Relaxed point defects in HgB4O7 (Pmn21)

Each is one defect in a periodic cell, named by the atoms that it adds and removes. Nearby atoms may have rearranged, and its site needn't be the most stable one. Unless it was free, the lattice is the bulk crystal's, which may come from another functional.

B in place of one O atom (B41Hg10O69, charge +4, atomic moments summing to 0.8 μB), loosely relaxed in r2SCAN:
120
Lattice="0 -4.3898 8.3871 0 8.7795 4.1935 -10.6776 -4.3898 0" pbc="T T T"
O -7.738 -1.823 1.408
O -3.937 1.035 1.525
O -2.411 -1.604 1.556
O -9.077 -3.756 1.757
O -1.522 0.692 1.838
O -0.093 3.302 1.793
Hg -5.364 -0.896 2.122
B -2.696 1.468 2.124
B -8.184 -2.848 2.182
B -1.286 -0.675 2.216
B -1.415 3.703 2.234
B -9.676 -0.538 2.391
O -7.678 -2.833 3.531
O -9.263 -5.335 3.596
O -5.261 -3.338 3.592
O -9.239 -1.11 3.554
O -7.727 1.592 3.557
O -2.972 1.615 3.615
O -9.279 3.37 3.574
O -1.513 3.485 3.649
O -2.864 -2.693 3.68
O -1.417 -0.854 3.655
O -3.071 5.99 3.678
O -5.363 1.226 3.841
O -6.837 -0.653 3.939
B -6.615 5.043 3.899
O -3.857 -0.624 3.994
O -6.862 3.723 4.049
O -3.927 3.739 3.972
B -6.662 -3.706 4.238
B -8 -1.438 4.185
B -8.098 2.921 4.178
B -2.696 2.982 4.22
O -5.419 5.616 4.151
B -2.719 7.358 4.242
B -2.618 -1.313 4.263
B -6.66 0.748 4.26
B -4.063 0.779 4.294
B -4.089 5.088 4.329
B -3.901 -3.475 4.384
Hg -0.068 1.262 4.408
Hg -0.091 5.88 4.352
O -6.698 -3.35 5.61
O -8.309 -1.64 5.634
O -8.326 -6.048 5.671
O -3.919 -3.304 5.733
O -6.837 0.952 5.689
O -3.91 0.967 5.722
O -8.361 2.747 5.666
O -2.426 2.818 5.716
O -2.372 -1.527 5.751
O -0.025 3.129 5.865
O -3.82 5.22 5.88
O -0.026 7.655 5.93
O -0.004 -1.197 6.023
O -9.246 0.597 6.016
O -9.12 -3.81 6.091
O -1.512 -3.713 6.135
Hg -5.575 2.737 6.135
B -7.961 -2.983 6.247
O -1.499 0.692 6.184
O -1.417 5.05 6.181
B -9.426 -0.812 6.333
B -8.088 1.38 6.272
B -2.715 1.453 6.327
B -9.366 -5.192 6.441
B -2.668 -2.886 6.356
Hg -5.35 -1.265 6.434
B -9.405 3.628 6.371
B -1.267 3.592 6.381
B -2.551 5.863 6.395
B -1.283 -0.72 6.468
B -4.553 4.461 6.887
O -7.698 -2.804 7.726
O -2.975 -2.73 7.824
O -9.277 -1.058 7.751
O -7.804 1.572 7.762
O -3.053 1.657 7.811
O -1.388 3.32 7.808
O -9.169 -5.509 7.878
O -1.454 -0.948 7.887
O -6.778 -5.028 7.995
O -5.335 -3.123 7.998
O -5.414 1.215 7.984
O -3.729 3.932 8.026
O -6.873 -0.661 8.105
O -3.88 -4.999 8.219
O -6.857 3.7 8.175
B -8.052 -1.461 8.337
O -3.89 -0.582 8.273
B -7.874 -5.913 8.353
B -6.624 -3.617 8.38
B -6.686 0.731 8.433
B -8.07 2.937 8.38
B -2.601 2.935 8.387
B -4.062 -3.579 8.462
Hg -0.041 -2.915 8.453
B -2.69 -1.366 8.455
B -4.147 0.83 8.502
Hg -0.046 1.372 8.481
Hg -0.013 5.79 8.541
O -6.805 -3.44 9.832
O -8.327 -1.633 9.842
O -2.445 -1.562 9.936
O -6.819 0.905 9.858
O -4.068 1.15 9.941
O -2.482 2.864 9.883
O -0.069 3.154 10.122
O -9.246 0.603 10.219
O -9.194 -3.761 10.256
O -1.653 0.696 10.263
Hg -5.322 -1.448 10.427
B -8.051 1.366 10.394
B -8.003 -2.963 10.457
B -9.451 -0.8 10.535
B -2.794 1.487 10.515
Hg -5.381 3.016 10.555
B -1.33 3.642 10.595
O -7.667 1.511 11.878
O -1.494 3.344 12.011

B in place of one O atom (B41Hg10O69, charge -2, atomic moments summing to 0.8 μB), loosely relaxed in r2SCAN:
120
Lattice="0 -4.3898 8.3871 0 8.7795 4.1935 -10.6776 -4.3898 0" pbc="T T T"
O -2.373 -1.576 1.47
O -3.881 1.01 1.498
O -8.25 -1.666 1.551
O -10.642 -1.241 1.725
O -1.478 0.647 1.87
O -9.235 -3.751 1.987
Hg -5.407 -1.43 2.101
B -2.67 1.432 2.094
B -9.357 -0.801 2.195
B -1.288 -0.761 2.176
B -1.239 3.604 2.18
B -7.978 -3.053 2.254
O -9.247 -5.424 3.636
O -2.997 -2.775 3.563
O -9.256 -0.983 3.635
O -1.445 -1.002 3.597
O -7.75 1.556 3.609
O -2.954 1.592 3.587
O -9.316 3.305 3.622
O -1.371 3.34 3.601
O -2.894 6.02 3.553
O -7.795 -2.809 3.742
O -6.928 3.737 3.726
O -3.742 3.765 3.839
O -5.385 -3.19 3.899
O -5.364 1.178 3.867
O -6.864 -0.674 4.028
O -3.846 -0.635 3.987
B -2.681 -1.413 4.181
B -8.039 2.931 4.157
B -2.629 2.951 4.167
B -6.518 5.094 4.167
B -3.982 5.14 4.201
B -2.642 7.385 4.165
O -6.872 -5.011 4.295
B -4.078 -3.612 4.307
Hg -10.648 -3.027 4.307
B -8.048 -1.419 4.267
B -6.645 0.717 4.323
B -4.069 0.749 4.303
Hg -10.671 1.356 4.301
B -6.647 -3.601 4.428
O -3.835 5.367 5.61
O -8.383 -6.04 5.745
O -3.915 -3.309 5.719
O -2.366 -1.574 5.688
O -6.836 0.917 5.736
O -3.898 0.998 5.713
O -8.305 2.796 5.675
O -2.388 2.816 5.672
O -6.751 -3.241 5.82
O -8.355 -1.566 5.761
B -6.614 4.978 5.806
O -0.012 -1.18 5.939
O -0.015 3.193 5.95
O -0.004 7.561 5.936
O -1.504 -3.732 6.023
O -1.484 0.679 6.067
O -1.471 5.062 6.066
O -9.164 -3.76 6.16
O -9.235 0.682 6.161
B -2.679 -2.922 6.288
B -7.998 1.439 6.321
B -2.698 1.461 6.284
Hg -5.478 3.198 6.308
B -2.689 5.838 6.25
B -9.406 -5.18 6.439
B -8.009 -2.914 6.384
Hg -5.348 -1.312 6.378
B -9.426 -0.737 6.431
B -1.292 -0.729 6.379
B -9.406 3.608 6.404
B -1.301 3.649 6.373
O -7.662 -7.177 7.799
O -2.936 -2.77 7.783
O -1.435 -0.957 7.803
O -7.693 1.641 7.805
O -2.964 1.634 7.77
O -1.458 3.43 7.792
O -9.269 -5.475 7.856
O -7.748 -2.755 7.852
O -9.28 -0.983 7.856
O -5.342 -3.177 8.047
O -5.333 1.202 8.038
O -6.887 -4.995 8.139
O -3.822 -5.009 8.1
O -6.862 -0.623 8.196
O -3.837 -0.637 8.152
O -3.846 3.768 8.27
B -7.996 -5.861 8.43
B -8.039 -1.405 8.438
B -2.649 -1.413 8.385
B -2.67 2.993 8.397
Hg -10.65 -7.421 8.499
B -6.626 -3.62 8.5
B -4.054 -3.624 8.467
B -6.615 0.783 8.491
B -4.048 0.774 8.468
Hg -0.005 1.381 8.476
B -8.033 2.963 8.479
Hg -0.009 5.778 8.484
O -6.768 -3.367 9.917
O -8.329 -1.611 9.914
O -2.351 -1.595 9.878
O -6.798 1.025 9.9
O -3.835 0.994 9.872
O -2.337 2.783 9.877
O -0.012 3.187 10.098
O -9.158 -3.79 10.24
O -9.202 0.619 10.344
O -1.43 0.633 10.272
B -7.997 -2.981 10.498
B -8.009 1.415 10.527
B -2.63 1.434 10.463
Hg -5.348 3.01 10.509
Hg -5.325 -1.423 10.584
B -9.418 -0.79 10.592
B -1.284 3.647 10.555
O -5.259 1.138 12.029
O -1.417 3.455 11.984

One Hg vacancy (B80Hg19O140, charge -2), relaxed in r2SCAN:
239
Lattice="0 4.3898 -12.5806 0 -13.1693 -4.1935 -10.6776 -4.3898 -8.3871" pbc="T T T"
O -10.676 -9.938 -23.393
O -9.186 -12.532 -23.174
B -9.41 -9.545 -22.955
O -7.699 -11.548 -21.537
O -9.233 -9.771 -21.52
O -9.241 -5.4 -21.543
O -6.816 -9.412 -21.165
Hg -10.676 -11.788 -21.013
B -8.016 -5.817 -20.952
B -8.01 -10.202 -20.943
Hg -10.676 -7.407 -20.879
Hg -10.676 -2.921 -20.855
O -8.296 -5.987 -19.458
O -8.293 -1.598 -19.461
O -6.765 -12.162 -19.435
O -8.287 -10.37 -19.446
O -6.768 -7.772 -19.439
O -6.764 -3.382 -19.446
O -10.676 -14.368 -19.212
O -10.676 -9.99 -19.224
O -10.676 -5.596 -19.226
O -10.676 -1.22 -19.206
O -9.181 -12.52 -19.086
O -9.186 -8.131 -19.078
O -9.177 -3.747 -19.082
B -7.999 -11.736 -18.855
B -7.995 -7.346 -18.856
B -7.995 -2.954 -18.86
B -9.395 -13.92 -18.766
Hg -5.324 -10.154 -18.765
B -9.396 -9.542 -18.771
B -9.393 -5.148 -18.774
B -9.402 -0.745 -18.762
Hg -5.306 -5.77 -18.742
O -7.717 -11.561 -17.358
O -7.713 -7.177 -17.362
O -2.938 -7.161 -17.363
O -7.707 -2.792 -17.36
O -9.244 -14.16 -17.342
O -9.241 -9.772 -17.345
O -9.243 -5.394 -17.348
O -9.258 -1.053 -17.33
O -5.34 -11.96 -17.134
O -5.326 -7.566 -17.122
O -5.339 -3.179 -17.127
O -6.821 -9.417 -16.986
O -3.837 -9.413 -16.997
O -6.831 -5.029 -16.982
O -6.846 -0.634 -16.982
O -3.88 -5.047 -16.92
B -8.015 -10.198 -16.759
B -2.652 -10.209 -16.766
B -8.016 -5.818 -16.76
B -8.025 -1.438 -16.751
B -6.622 -12.398 -16.671
Hg -10.676 -11.788 -16.672
B -6.61 -8.012 -16.674
B -4.027 -8.002 -16.676
Hg -10.676 -7.394 -16.657
B -2.619 -5.807 -16.74
B -6.622 -3.624 -16.671
B -4.06 -3.629 -16.664
Hg -10.676 -2.979 -16.666
B -6.629 0.774 -16.67
Hg -10.676 -16.144 -16.561
O -8.305 -14.761 -15.259
O -8.284 -10.359 -15.264
O -2.382 -10.378 -15.267
O -6.765 -7.774 -15.251
O -3.884 -7.782 -15.252
O -8.294 -5.987 -15.267
O -2.358 -5.991 -15.254
O -8.293 -1.599 -15.254
O -2.383 -1.594 -15.267
O -3.906 0.984 -15.254
O -6.758 -12.15 -15.249
O -6.769 -3.384 -15.245
O -3.918 -3.362 -15.243
O -10.676 -14.334 -14.999
O -10.676 -9.968 -15.038
O -10.676 -5.593 -15.029
O -9.173 -12.498 -14.941
O -9.182 -8.127 -14.881
O -9.179 -3.747 -14.885
O -1.508 -3.734 -14.858
O -1.489 -8.143 -14.789
B -7.993 -11.726 -14.671
B -2.643 -7.362 -14.658
B -7.99 -7.344 -14.663
B -7.997 -2.958 -14.655
B -2.687 -2.95 -14.657
B -2.679 1.422 -14.668
B -9.388 -13.897 -14.551
Hg -5.317 -10.154 -14.564
B -9.394 -9.536 -14.57
B -1.273 -9.525 -14.569
Hg -5.294 -5.78 -14.585
B -1.264 -5.156 -14.568
B -9.392 -5.148 -14.572
Hg -5.344 -1.373 -14.565
B -1.276 -0.771 -14.58
O -7.715 -11.575 -13.172
O -2.967 -11.572 -13.166
O -9.242 -9.784 -13.156
O -7.705 -7.178 -13.172
O -2.976 -7.159 -13.15
O -9.237 -5.401 -13.155
O -7.718 -2.784 -13.161
O -2.97 -2.783 -13.161
O -1.434 -1.01 -13.156
O -2.971 1.593 -13.173
O -1.439 3.362 -13.161
O -9.19 -14.029 -13.149
O -1.417 -9.832 -13.137
O -1.442 -5.382 -13.133
O -5.335 -11.958 -12.934
O -5.335 -7.577 -12.937
O -5.342 -3.171 -12.932
O -6.827 -9.428 -12.798
O -3.829 -9.414 -12.788
O -6.825 -5.026 -12.774
O -3.859 -5.023 -12.777
O -6.833 -0.636 -12.779
O -3.849 -0.641 -12.786
O -6.794 -13.826 -12.726
B -8.023 -10.214 -12.57
B -2.65 -10.217 -12.558
B -8.012 -5.821 -12.559
B -2.665 -5.813 -12.556
B -8.026 -1.422 -12.553
B -2.659 -1.428 -12.565
B -8.056 -14.586 -12.546
B -6.614 -12.408 -12.47
B -4.053 -12.404 -12.477
B -6.618 -8.023 -12.485
B -4.046 -8.006 -12.476
Hg -10.676 -7.379 -12.451
B -6.623 -3.616 -12.469
B -4.061 -3.617 -12.474
B -4.055 0.766 -12.483
Hg -10.676 -11.95 -12.443
O -8.316 -14.77 -11.06
O -3.906 -12.164 -11.052
O -8.292 -10.373 -11.073
O -2.381 -10.379 -11.061
O -6.769 -7.795 -11.06
O -8.292 -6.008 -11.078
O -2.387 -5.981 -11.059
O -3.907 -3.383 -11.052
O -2.379 -1.598 -11.072
O -3.91 1.008 -11.059
O -6.756 -12.14 -11.049
O -3.91 -7.772 -11.048
O -6.755 -3.356 -11.047
O -10.676 -10.003 -10.844
O -10.676 -5.582 -10.839
O -9.167 -12.513 -10.665
O -9.186 -8.143 -10.692
O -1.494 -8.13 -10.699
O -9.144 -3.768 -10.736
O -1.489 -3.742 -10.691
O -1.497 0.643 -10.695
B -8.032 -16.141 -10.464
B -7.988 -11.729 -10.463
B -2.677 -11.738 -10.461
B -7.996 -7.356 -10.474
B -2.676 -7.346 -10.468
B -8.007 -2.952 -10.457
B -2.68 -2.957 -10.469
B -2.68 1.435 -10.473
Hg -5.38 -14.559 -10.391
Hg -5.33 -10.153 -10.371
B -9.398 -9.55 -10.387
B -1.279 -9.531 -10.379
Hg -5.351 -5.764 -10.379
B -1.279 -5.152 -10.385
B -9.396 -5.137 -10.368
Hg -5.369 -1.38 -10.355
B -1.282 -0.759 -10.387
O -7.705 -11.562 -8.968
O -2.957 -11.564 -8.967
O -1.43 -9.771 -8.955
O -7.704 -7.186 -8.98
O -2.958 -7.172 -8.971
O -9.236 -5.417 -8.967
O -1.434 -5.382 -8.958
O -7.737 -2.77 -8.976
O -2.962 -2.788 -8.974
O -1.432 -1.005 -8.962
O -5.333 -11.95 -8.739
O -5.335 -7.57 -8.747
O -5.349 -3.176 -8.735
O -3.85 -13.805 -8.58
O -6.826 -9.42 -8.592
O -3.842 -9.415 -8.586
O -6.838 -5.023 -8.61
O -3.853 -5.027 -8.599
O -3.844 -0.64 -8.595
B -2.649 -10.202 -8.36
B -8.023 -5.819 -8.379
B -2.66 -5.809 -8.372
B -2.659 -1.428 -8.373
B -6.614 -12.396 -8.281
B -4.052 -12.395 -8.275
B -6.62 -8.013 -8.29
B -4.053 -8.008 -8.284
B -6.648 -3.613 -8.289
B -4.065 -3.622 -8.287
O -3.92 -12.136 -6.853
O -2.37 -10.371 -6.872
O -3.917 -7.761 -6.861
O -2.391 -5.97 -6.877
O -6.792 -3.392 -6.864
O -3.91 -3.384 -6.864
O -2.381 -1.598 -6.88
O -1.502 -8.109 -6.554
O -1.532 -12.548 -6.543
O -1.493 -3.737 -6.494
O -1.495 0.643 -6.498
B -2.668 -11.732 -6.264
B -2.682 -7.337 -6.284
B -2.685 -2.955 -6.276
B -1.287 -9.507 -6.164
Hg -5.358 -5.765 -6.177
B -1.28 -5.147 -6.184
B -1.283 -0.758 -6.185
O -1.485 -9.64 -4.762
O -2.96 -7.186 -4.785
O -1.433 -5.395 -4.769
O -2.97 -2.789 -4.785
O -1.438 -1.012 -4.768
O -5.34 -3.187 -4.55
O -3.848 -5.039 -4.412
B -2.652 -5.825 -4.184
B -2.663 -1.431 -4.172
B -4.057 -3.634 -4.098
O -2.383 -1.618 -2.691
O -1.488 -3.754 -2.306
B -1.279 -0.747 -1.981
